Relaxed structures from a DFT study of an interstitial N2 molecule in amorphous InGaZnO4 (cooled at 270 K/ps)

They can include metastable forms and reference structures, such as a clean host or a free molecule. Learned potentials proposed many of the starting structures, and made any amorphous part.

A periodic cell (Ga24In24N2O96Zn24), relaxed in r2SCAN:
170
Lattice="13.0541 0 0 0 13.0541 0 0 0 13.0541" pbc="T T T"
O 11.216 4.295 0.259
O 4.36 11.816 0.302
O 9.787 1.978 0.382
In 4.711 6.801 0.463
O 7.208 10.269 0.702
O 10.089 11.724 0.7
O 9.659 8.192 0.819
O 0.029 2.396 1.144
Zn 3.807 3.397 1.076
Zn 6.763 4.605 1.072
O 0.331 12.193 1.11
In 2.531 12.634 1.061
O 2.216 10.02 1.214
Ga 11.251 2.728 1.319
O 4.759 9.199 1.276
O 8.812 4.878 1.424
Zn 9.517 0.335 1.489
In 9.098 10.084 1.493
Ga 0.45 10.159 1.62
O 3.089 1.582 1.803
Zn 6.669 1.707 1.767
O 6.299 6.342 1.757
Zn 12.364 6.965 1.786
O 0.453 5.225 2.028
Zn 9.428 6.666 2.012
O 3.114 6.984 2.016
In 5.565 11.069 1.961
O 5.709 3.343 2.121
Ga 3.193 8.827 2.234
O 5.796 0.109 2.522
O 13.018 8.588 2.488
O 11.107 0.638 2.676
O 8.316 1.232 2.731
In 1.464 2.491 2.737
Ga 12.617 12.744 2.745
O 2.894 4.153 2.768
Ga 2.059 5.792 2.868
O 3.248 12.053 2.935
O 10.99 3.323 3.062
Zn 9.143 4.205 3.188
O 11.07 6.436 3.178
O 10.007 9.905 3.315
Zn 4.131 0.692 3.436
O 0.069 11.047 3.379
Ga 6.661 6.437 3.524
O 6.909 10.916 3.618
Zn 4.675 3.849 3.701
O 0.762 0.638 3.828
O 8.466 6.114 3.773
In 12.414 4.779 3.867
O 3.373 9.03 3.991
In 11.955 9.283 4.107
In 9.968 1.555 4.248
O 6.348 8.085 4.225
Zn 1.833 11.992 4.181
In 7.088 13.045 4.215
O 5.229 5.606 4.411
O 1.085 6.193 4.401
O 0.766 3.23 4.639
O 4.008 2.241 4.664
O 9.096 12.641 4.689
Ga 9.495 10.871 4.795
O 9.063 3.358 4.889
Ga 6.709 9.704 4.993
In 10.016 6.49 5.19
In 4.505 7.621 5.168
O 5.156 12.792 5.342
Zn 13.044 1.591 5.479
O 6.896 1.821 5.478
Zn 2.331 9.675 5.48
O 0.474 8.945 5.587
O 11.18 10.914 5.641
O 11.471 5.081 5.677
O 10.909 8.311 5.711
Ga 1.274 7.236 5.896
O 8.296 9.988 5.889
O 11.222 1.44 6.012
O 2.386 11.519 5.953
In 2.539 3.04 6.06
O 5.229 9.665 6.085
Ga 5.281 1.365 6.24
Ga 7.864 3.198 6.249
O 3.164 5.013 6.334
Zn 5.027 4.963 6.417
O 2.875 8.002 6.395
Zn 4.429 11.459 6.539
Zn 10.807 12.527 6.618
O 6.791 4.528 6.824
Zn 12.143 9.652 6.83
O 1.364 1.285 6.919
O 8.932 6.896 6.907
Zn 9.38 8.756 6.959
O 5.351 6.895 7.095
Zn 1.134 12.367 7.199
O 4.226 2.464 7.284
O 9.27 0.346 7.352
In 12.491 4.753 7.385
O 0.755 6.462 7.485
Ga 10.34 1.843 7.834
O 8.919 3.092 7.845
O 1.266 3.742 7.846
O 12.318 12.262 7.804
O 6.01 0.59 7.928
In 7.235 6.377 7.872
Zn 2.458 5.408 8.088
In 4.904 8.734 8.073
Zn 7.727 12.889 8.204
O 11.689 3.078 8.411
O 4.556 10.812 8.39
O 12.637 9.224 8.616
Ga 1.28 2.096 8.667
O 9.71 9.666 8.689
O 6.931 8.378 8.789
O 1.853 11.692 8.807
Zn 12.946 7.256 9.119
In 4.776 1.679 9.154
O 11.831 5.711 9.189
O 3.232 8.392 9.219
O 7.303 11.349 9.355
O 10.586 0.946 9.532
Ga 8.465 3.674 9.543
Ga 8.035 9.649 9.496
In 1.754 9.78 9.524
Ga 12.075 12.913 9.514
O 7.529 5.233 9.599
Ga 11.234 9.792 9.708
O 2.787 2.021 9.805
Ga 5.495 11.347 9.835
O 0.504 0.921 9.896
O 2.886 5.438 9.921
Ga 11.636 4.103 10.017
O 7.984 2.105 10.469
O 11.71 11.369 10.524
In 2.437 12.767 10.454
O 4.675 12.921 10.474
O 5.258 3.08 10.578
O 0.9 8.061 10.615
Zn 2.844 7.176 10.669
O 9.97 3.769 10.784
O 11.161 8.528 11.084
O 12.954 3.63 11.156
In 3.441 3.95 11.202
Zn 7.305 6.076 11.327
O 8.394 9.206 11.306
O 5.476 10.131 11.267
O 2.262 10.802 11.295
In 10.042 1.649 11.393
Ga 6.701 2.751 11.657
N 8.593 12.657 11.725
O 9.245 6.259 11.816
N 7.559 12.337 11.878
O 11.874 0.708 12.021
Ga 9.656 7.989 12.024
Ga 12.805 8.326 12.026
In 0.619 1.861 12.111
O 6.318 7.435 12.201
O 2.195 0.548 12.311
O 7.548 4.244 12.33
O 3.342 7.828 12.342
Ga 6.751 9.214 12.276
Zn 5.119 0.155 12.361
In 3.655 9.885 12.49
In 11.863 11.785 12.618
O 2.031 3.567 12.71
Ga 9.489 4.641 12.698
O 6.243 1.527 12.913
O 4.561 4.745 12.888
In 0.231 4.747 12.971
O 12.716 6.78 12.954
O 12.599 9.853 13.045

A periodic cell (Ga24In24N2O96Zn24), relaxed in HSE06:
170
Lattice="13.0541 0 0 0 13.0541 0 0 0 13.0541" pbc="T T T"
O 11.21 4.331 0.26
O 4.353 11.829 0.325
O 9.828 1.982 0.379
In 4.712 6.795 0.452
O 7.228 10.263 0.717
O 10.107 11.722 0.686
O 9.66 8.197 0.816
O 0.024 2.401 1.145
Zn 3.811 3.404 1.077
Zn 6.771 4.613 1.082
O 0.325 12.188 1.121
In 2.526 12.655 1.067
O 2.213 9.999 1.224
Ga 11.26 2.774 1.313
O 4.766 9.226 1.283
O 8.81 4.877 1.424
Zn 9.551 0.345 1.491
In 9.127 10.091 1.475
Ga 0.451 10.165 1.615
O 3.07 1.597 1.788
Zn 6.665 1.699 1.77
O 6.28 6.341 1.764
Zn 12.363 6.965 1.782
O 0.445 5.229 2.012
Zn 9.419 6.666 2.013
O 3.11 6.988 1.996
In 5.585 11.079 1.953
O 5.71 3.343 2.114
Ga 3.21 8.824 2.234
O 5.787 0.109 2.536
O 12.94 8.618 2.468
O 11.095 0.601 2.728
O 8.314 1.21 2.727
In 1.458 2.492 2.734
O 2.882 4.156 2.744
Ga 2.055 5.791 2.839
Ga 12.62 12.742 2.753
O 3.217 12.085 2.935
O 10.999 3.321 3.063
Zn 9.169 4.214 3.199
O 11.058 6.407 3.169
O 9.992 9.948 3.31
Zn 4.121 0.709 3.43
O 0.074 11.05 3.386
Ga 6.654 6.443 3.526
O 6.874 10.927 3.63
Zn 4.662 3.853 3.688
O 0.755 0.647 3.824
O 8.459 6.114 3.778
In 12.418 4.779 3.862
O 3.377 9.024 3.988
In 11.933 9.32 4.1
O 6.345 8.086 4.227
Zn 1.822 12.005 4.194
In 7.07 13.046 4.218
In 9.947 1.533 4.257
O 5.219 5.617 4.408
O 1.087 6.179 4.373
O 3.988 2.254 4.65
O 0.767 3.232 4.623
O 9.057 12.646 4.721
Ga 9.48 10.885 4.804
O 9.057 3.332 4.886
Ga 6.698 9.706 4.987
In 10.021 6.494 5.182
In 4.51 7.639 5.172
O 5.17 12.783 5.377
Zn 13.036 1.606 5.473
O 6.888 1.818 5.485
Zn 2.302 9.641 5.466
O 0.451 8.909 5.564
O 11.165 10.908 5.648
O 11.487 5.108 5.67
O 10.879 8.323 5.679
Ga 1.263 7.206 5.875
O 8.283 9.984 5.878
O 11.213 1.436 6.009
O 2.369 11.483 5.954
In 2.549 3.009 6.057
O 5.225 9.65 6.088
Ga 7.859 3.195 6.246
Ga 5.311 1.331 6.287
O 3.173 4.957 6.361
Zn 5.034 4.994 6.402
O 2.86 7.963 6.362
Zn 4.405 11.432 6.531
Zn 10.836 12.526 6.631
O 6.794 4.531 6.815
Zn 12.128 9.599 6.814
O 1.364 1.28 6.908
O 8.93 6.886 6.892
Zn 9.353 8.751 6.953
O 5.372 6.909 7.091
Zn 1.15 12.363 7.222
O 4.194 2.381 7.293
O 9.299 0.319 7.391
In 12.478 4.755 7.386
O 0.748 6.445 7.467
Ga 10.329 1.842 7.835
O 8.891 3.069 7.849
O 1.237 3.722 7.847
O 12.334 12.276 7.822
In 7.245 6.366 7.863
O 6.052 0.623 7.972
Zn 2.434 5.376 8.092
In 4.937 8.734 8.079
Zn 7.748 12.876 8.235
O 11.639 3.113 8.398
O 4.596 10.801 8.391
O 12.625 9.224 8.609
Ga 1.306 2.078 8.658
O 9.707 9.647 8.695
O 6.945 8.368 8.793
O 1.886 11.688 8.824
Zn 12.954 7.267 9.101
In 4.777 1.673 9.172
O 11.846 5.717 9.188
O 3.249 8.403 9.193
O 7.308 11.335 9.378
O 10.605 0.978 9.546
Ga 8.462 3.67 9.544
Ga 8.041 9.639 9.508
In 1.79 9.786 9.537
Ga 12.075 12.925 9.526
O 7.531 5.231 9.588
Ga 11.236 9.795 9.704
O 2.796 2.002 9.807
O 0.512 0.923 9.886
O 2.898 5.44 9.922
Ga 5.5 11.339 9.851
Ga 11.623 4.114 10.009
O 7.996 2.117 10.492
O 11.696 11.375 10.52
In 2.439 12.77 10.467
O 4.674 12.912 10.479
O 5.247 3.067 10.596
Zn 2.868 7.192 10.65
O 0.91 8.083 10.599
O 9.964 3.781 10.786
O 11.166 8.539 11.089
O 12.91 3.623 11.172
In 3.444 3.966 11.203
Zn 7.309 6.078 11.319
O 8.392 9.197 11.314
O 5.485 10.142 11.297
O 2.301 10.803 11.292
In 10.066 1.671 11.396
Ga 6.703 2.752 11.664
N 8.613 12.657 11.714
O 9.242 6.27 11.817
N 7.59 12.334 11.884
O 11.888 0.7 12.003
Ga 9.664 7.993 12.024
Ga 12.819 8.336 12.014
In 0.613 1.872 12.111
O 6.325 7.435 12.214
O 2.159 0.535 12.315
O 7.542 4.249 12.333
O 3.379 7.843 12.325
Ga 6.755 9.212 12.294
Zn 5.123 0.149 12.362
In 3.662 9.894 12.511
In 11.871 11.789 12.609
O 2.009 3.581 12.671
Ga 9.48 4.656 12.695
O 6.252 1.519 12.91
O 4.537 4.755 12.88
O 12.749 6.793 12.944
In 0.226 4.762 12.953
O 12.634 9.872 13.018
